Relaxed surfaces of Ni2Si (Pnma)

Miller indices refer to the conventional cell with roughly a = 5.0 Å, b = 3.7 Å, c = 7.1 Å. A slab's termination, or an adsorbate's site, needn't be the most stable one. Unless it was free, the lattice is the bulk crystal's, which may come from another functional.

A (210) slab with H added as an adsorbate (HNi40Si20), relaxed in RPBE with the first 30 atoms held:
61
Lattice="7.1218 0 0 0 9.0649 0 0 0 23.1371" pbc="T T F"
Si 2.676 4.44 5.73
Si 0.884 8.972 5.73
Ni 2.173 2.128 5.894
Ni 1.388 6.66 5.894
Ni 0.421 4.18 5.999
Ni 3.14 8.713 5.999
Ni 6.728 1.722 6.325
Ni 3.954 6.255 6.325
Si 4.434 1.522 6.389
Ni 4.923 3.866 6.416
Si 6.248 6.054 6.389
Ni 5.76 8.398 6.416
Si 0.853 2.955 7.826
Si 2.708 7.487 7.826
Ni 1.467 0.669 7.942
Ni 2.094 5.202 7.942
Ni 3.158 2.786 8.09
Ni 0.403 7.318 8.09
Ni 4.014 0.31 8.402
Ni 6.669 4.842 8.402
Si 6.323 0.199 8.525
Si 4.36 4.731 8.525
Ni 5.685 2.478 8.557
Ni 4.998 7.01 8.557
Si 2.745 1.516 9.97
Ni 1.432 3.748 9.978
Si 0.816 6.048 9.97
Ni 2.129 8.281 9.978
Ni 0.434 1.367 10.17
Ni 3.126 5.9 10.17
Ni 3.994 3.445 10.49
Ni 6.682 7.974 10.458
Ni 4.997 1.053 10.659
Si 6.307 3.299 10.66
Ni 5.684 5.596 10.664
Si 4.379 7.818 10.676
Si 0.807 0.086 12.078
Ni 2.105 2.329 12.08
Si 2.755 4.611 12.144
Ni 1.415 6.881 12.083
Ni 0.45 4.505 12.229
Ni 3.121 9.041 12.224
Ni 6.707 2.018 12.535
Ni 3.939 6.552 12.563
Ni 5.047 4.164 12.717
Ni 5.686 8.654 12.714
Si 4.408 1.87 12.793
Si 6.257 6.381 12.833
Ni 1.323 0.897 14.206
Si 0.851 3.252 14.232
Si 2.684 7.862 14.232
Ni 3.142 3.095 14.291
Ni 2.171 5.515 14.289
Ni 0.394 7.556 14.424
Ni 3.985 0.647 14.631
Ni 5.715 2.672 14.733
Ni 6.689 5.125 14.681
Ni 4.909 7.197 14.752
Si 6.225 0.351 14.929
Si 4.419 4.879 14.936
H 0.776 6.127 15.288

A (210) slab with H added as an adsorbate (HNi40Si20), relaxed in RPBE with the first 30 atoms held:
61
Lattice="7.1218 0 0 0 9.0649 0 0 0 23.1371" pbc="T T F"
Si 2.676 4.44 5.73
Si 0.884 8.972 5.73
Ni 2.173 2.128 5.894
Ni 1.388 6.66 5.894
Ni 0.421 4.18 5.999
Ni 3.14 8.713 5.999
Ni 6.728 1.722 6.325
Ni 3.954 6.255 6.325
Si 4.434 1.522 6.389
Ni 4.923 3.866 6.416
Si 6.248 6.054 6.389
Ni 5.76 8.398 6.416
Si 0.853 2.955 7.826
Si 2.708 7.487 7.826
Ni 1.467 0.669 7.942
Ni 2.094 5.202 7.942
Ni 3.158 2.786 8.09
Ni 0.403 7.318 8.09
Ni 4.014 0.31 8.402
Ni 6.669 4.842 8.402
Si 6.323 0.199 8.525
Si 4.36 4.731 8.525
Ni 5.685 2.478 8.557
Ni 4.998 7.01 8.557
Si 2.745 1.516 9.97
Ni 1.432 3.748 9.978
Si 0.816 6.048 9.97
Ni 2.129 8.281 9.978
Ni 0.434 1.367 10.17
Ni 3.126 5.9 10.17
Ni 3.998 3.44 10.474
Ni 6.685 7.966 10.471
Ni 5.679 5.58 10.64
Ni 4.997 1.056 10.664
Si 6.311 3.287 10.674
Si 4.374 7.818 10.677
Si 0.802 0.085 12.094
Ni 2.108 2.333 12.068
Si 2.763 4.609 12.111
Ni 1.447 6.882 12.092
Ni 0.453 4.506 12.246
Ni 3.115 9.033 12.236
Ni 6.717 2.017 12.573
Ni 3.973 6.55 12.583
Ni 5.04 4.154 12.692
Si 6.298 6.412 12.748
Ni 5.658 8.666 12.703
Si 4.399 1.866 12.804
Ni 1.4 0.924 14.192
Ni 2.156 5.467 14.209
Ni 3.108 3.066 14.3
Si 0.82 3.291 14.276
Si 2.706 7.819 14.262
Ni 0.389 7.62 14.37
Ni 4.016 0.619 14.641
Ni 5.675 2.746 14.74
Ni 6.629 5.195 14.655
Si 6.284 0.475 14.838
Ni 4.991 7.18 14.781
Si 4.361 4.879 14.873
H 6.576 6.682 15.475

A (210) slab with H added as an adsorbate (HNi40Si20), relaxed in RPBE with the first 30 atoms held:
61
Lattice="7.1218 0 0 0 9.0649 0 0 0 23.1371" pbc="T T F"
Si 2.676 4.44 5.73
Si 0.884 8.972 5.73
Ni 2.173 2.128 5.894
Ni 1.388 6.66 5.894
Ni 0.421 4.18 5.999
Ni 3.14 8.713 5.999
Ni 6.728 1.722 6.325
Ni 3.954 6.255 6.325
Si 4.434 1.522 6.389
Ni 4.923 3.866 6.416
Si 6.248 6.054 6.389
Ni 5.76 8.398 6.416
Si 0.853 2.955 7.826
Si 2.708 7.487 7.826
Ni 1.467 0.669 7.942
Ni 2.094 5.202 7.942
Ni 3.158 2.786 8.09
Ni 0.403 7.318 8.09
Ni 4.014 0.31 8.402
Ni 6.669 4.842 8.402
Si 6.323 0.199 8.525
Si 4.36 4.731 8.525
Ni 5.685 2.478 8.557
Ni 4.998 7.01 8.557
Si 2.745 1.516 9.97
Ni 1.432 3.748 9.978
Si 0.816 6.048 9.97
Ni 2.129 8.281 9.978
Ni 0.434 1.367 10.17
Ni 3.126 5.9 10.17
Ni 3.998 3.444 10.468
Ni 6.688 7.974 10.472
Si 4.374 7.846 10.642
Ni 5.003 1.071 10.659
Si 6.306 3.286 10.693
Ni 5.693 5.587 10.657
Si 0.798 0.073 12.118
Ni 2.115 2.335 12.065
Si 2.773 4.619 12.113
Ni 1.456 6.856 12.088
Ni 0.463 4.498 12.243
Ni 3.111 9.052 12.221
Ni 3.981 6.586 12.504
Ni 6.724 2.024 12.594
Ni 5.02 4.176 12.708
Ni 5.646 8.675 12.699
Si 4.422 1.879 12.797
Si 6.277 6.39 12.816
Ni 1.404 0.941 14.218
Si 0.905 3.295 14.247
Ni 2.305 5.474 14.244
Si 2.715 7.82 14.234
Ni 3.171 3.073 14.291
Ni 0.419 7.634 14.302
Ni 4.019 0.615 14.618
Ni 6.768 5.183 14.636
Ni 4.956 7.168 14.733
Ni 5.764 2.733 14.796
Si 6.274 0.378 14.891
Si 4.525 4.828 14.996
H 5.188 3.52 16.062

A (210) slab with CO added as an adsorbate (CNi40OSi20), relaxed in RPBE with the first 30 atoms held:
62
Lattice="7.1218 0 0 0 9.0649 0 0 0 23.1371" pbc="T T F"
Si 2.676 4.44 5.73
Si 0.884 8.972 5.73
Ni 2.173 2.128 5.894
Ni 1.388 6.66 5.894
Ni 0.421 4.18 5.999
Ni 3.14 8.713 5.999
Ni 6.728 1.722 6.325
Ni 3.954 6.255 6.325
Si 4.434 1.522 6.389
Ni 4.923 3.866 6.416
Si 6.248 6.054 6.389
Ni 5.76 8.398 6.416
Si 0.853 2.955 7.826
Si 2.708 7.487 7.826
Ni 1.467 0.669 7.942
Ni 2.094 5.202 7.942
Ni 3.158 2.786 8.09
Ni 0.403 7.318 8.09
Ni 4.014 0.31 8.402
Ni 6.669 4.842 8.402
Si 6.323 0.199 8.525
Si 4.36 4.731 8.525
Ni 5.685 2.478 8.557
Ni 4.998 7.01 8.557
Si 2.745 1.516 9.97
Ni 1.432 3.748 9.978
Si 0.816 6.048 9.97
Ni 2.129 8.281 9.978
Ni 0.434 1.367 10.17
Ni 3.126 5.9 10.17
Ni 4 3.437 10.452
Ni 6.684 7.972 10.478
Ni 4.992 1.05 10.661
Si 6.3 3.288 10.668
Ni 5.685 5.582 10.672
Si 4.373 7.821 10.683
Si 2.739 4.626 12.047
Si 0.813 0.067 12.107
Ni 2.181 2.351 12.129
Ni 1.448 6.846 12.081
Ni 0.431 4.49 12.236
Ni 3.113 9.018 12.278
Ni 6.737 2.008 12.527
Ni 3.967 6.534 12.559
Ni 4.966 4.085 12.726
Ni 5.653 8.689 12.717
Si 4.432 1.814 12.847
Si 6.261 6.374 12.822
Ni 1.333 0.911 14.233
Si 0.906 3.284 14.223
Ni 2.241 5.378 14.202
Ni 0.441 7.546 14.317
Si 2.72 7.764 14.282
Ni 3.198 2.967 14.554
Ni 6.701 5.123 14.645
Ni 5.84 2.584 14.746
Ni 4.006 0.594 14.777
Ni 4.976 7.212 14.753
Si 4.459 4.9 14.915
Si 6.28 0.241 14.973
C 3.238 1.794 16.055
O 3.007 1.793 17.21

A (210) slab with CO added as an adsorbate (CNi40OSi20), relaxed in RPBE with the first 30 atoms held:
62
Lattice="7.1218 0 0 0 9.0649 0 0 0 23.1371" pbc="T T F"
Si 2.676 4.44 5.73
Si 0.884 8.972 5.73
Ni 2.173 2.128 5.894
Ni 1.388 6.66 5.894
Ni 0.421 4.18 5.999
Ni 3.14 8.713 5.999
Ni 6.728 1.722 6.325
Ni 3.954 6.255 6.325
Si 4.434 1.522 6.389
Ni 4.923 3.866 6.416
Si 6.248 6.054 6.389
Ni 5.76 8.398 6.416
Si 0.853 2.955 7.826
Si 2.708 7.487 7.826
Ni 1.467 0.669 7.942
Ni 2.094 5.202 7.942
Ni 3.158 2.786 8.09
Ni 0.403 7.318 8.09
Ni 4.014 0.31 8.402
Ni 6.669 4.842 8.402
Si 6.323 0.199 8.525
Si 4.36 4.731 8.525
Ni 5.685 2.478 8.557
Ni 4.998 7.01 8.557
Si 2.745 1.516 9.97
Ni 1.432 3.748 9.978
Si 0.816 6.048 9.97
Ni 2.129 8.281 9.978
Ni 0.434 1.367 10.17
Ni 3.126 5.9 10.17
Ni 4.001 3.439 10.476
Ni 6.689 7.969 10.463
Ni 5.002 1.062 10.652
Si 6.311 3.274 10.696
Ni 5.69 5.581 10.668
Si 4.372 7.822 10.662
Si 0.785 0.085 12.115
Ni 2.09 2.339 12.062
Si 2.778 4.608 12.112
Ni 1.46 6.876 12.066
Ni 0.458 4.513 12.23
Ni 3.099 9.041 12.221
Ni 3.972 6.552 12.571
Ni 6.696 2.027 12.651
Ni 5.058 4.127 12.726
Ni 5.631 8.672 12.66
Si 4.376 1.888 12.765
Si 6.297 6.413 12.802
Ni 1.438 0.972 14.198
Si 0.892 3.329 14.244
Ni 2.129 5.502 14.195
Ni 3.179 3.158 14.265
Ni 0.459 7.645 14.291
Si 2.747 7.846 14.263
Ni 4.031 0.671 14.612
Ni 6.67 5.201 14.643
Ni 5.021 7.316 14.736
Si 6.308 0.4 14.797
Si 4.372 5.074 14.792
Ni 5.783 2.732 14.94
C 5.758 2.85 16.714
O 5.746 2.896 17.868
